Crystal record: Fr3HBrCl (C2/m)

Fr3HBrCl was built from Fr3HCl2 (P-3m1; itself a constructed crystal) by replacing 50% of the Cl by Br in an ordered pattern.

Structure relaxed by r2SCAN in our DFT code. Relaxed separately: the hybrid HSE06 (our DFT code), PBEsol (our DFT code) and the hybrid PBE0+SOC (our DFT code).

Computing times, on virtual CPUs of a shared AMD EPYC server
Method | k-points | One run
r2SCAN (our DFT code) | 5×5×5 | 2.1 min on 2 CPUs
PBEsol (our DFT code) | 5×5×5 | 79 s on 2 CPUs
rMS-RPBEl (VASP) | 5×5×5 | not given
r2SCAN+D3(BJ)-ATM (our DFT code) | 5×5×5 | 86 s on 2 CPUs
PBE0+SOC (our DFT code) | 3×3×3 | 7 min on 16 CPUs
HSE06 (our DFT code) | 3×3×3 | 68 s on 4 CPUs
One run is the wall time to compute the 12-atom cell from scratch, at fixed geometry with those k-points, plus any analysis of its bands, orbitals and charges, which differs between methods. Semilocal runs correct the energies, forces and stresses of PBE0+SOC (our DFT code) and HSE06 (our DFT code) for a coarse k-mesh, and a single run's time leaves them out.

The formation energy's elemental references include the Br2 molecule. PBE0 is a global hybrid on PBE. PBE0 typically makes a semiconductor's gap 0.5 eV too wide. The HSE06 k-mesh is coarse, which can put its gap about 0.05 eV off.

Monoclinic, C2/m (No. 12), with a = 26.136 Å, b = 4.984 Å, c = 8.639 Å, β = 109.3°
H 4i (0.2516, 0, 0.248)
Cl 4i (0.4122, 0, 0.077)
Br 4i (0.0917, 0, 0.423)
Fr 2a (0, 0, 0), 2d (0, 1/2, 1/2), 4i (0.8238, 0, 0.145), 4i (0.3181, 0, 0.663)

Property | r2SCAN | HSE06 | PBEsol | PBE0+SOC
Band gap (eV) | 3.01 | 3.52 | 2.53 | 4.24
Formation energy (eV/atom) | −1.455 | −1.320 | −1.271 | n/a
Volume per atom (Å³) | 44.26 | 44.98 | 41.89 | 44.65
Bulk modulus (GPa) | n/a | n/a | 11 | n/a
Harmonic-mean electron mass (m_e) | 0.440 | 0.433 | 0.410 | n/a
Mean electronic permittivity | 2.64 | n/a | 2.93 | n/a
Shear modulus (GPa) | n/a | n/a | 6 | n/a
Debye temperature from elasticity (K) | n/a | n/a | 99 | n/a

In r2SCAN the valence edge is mainly H s. rMS-RPBEl in the program VASP disagrees on the volume per atom, giving 50.16 Å³.

At 0 K, r2SCAN finds a vibration that is very soft or unstable.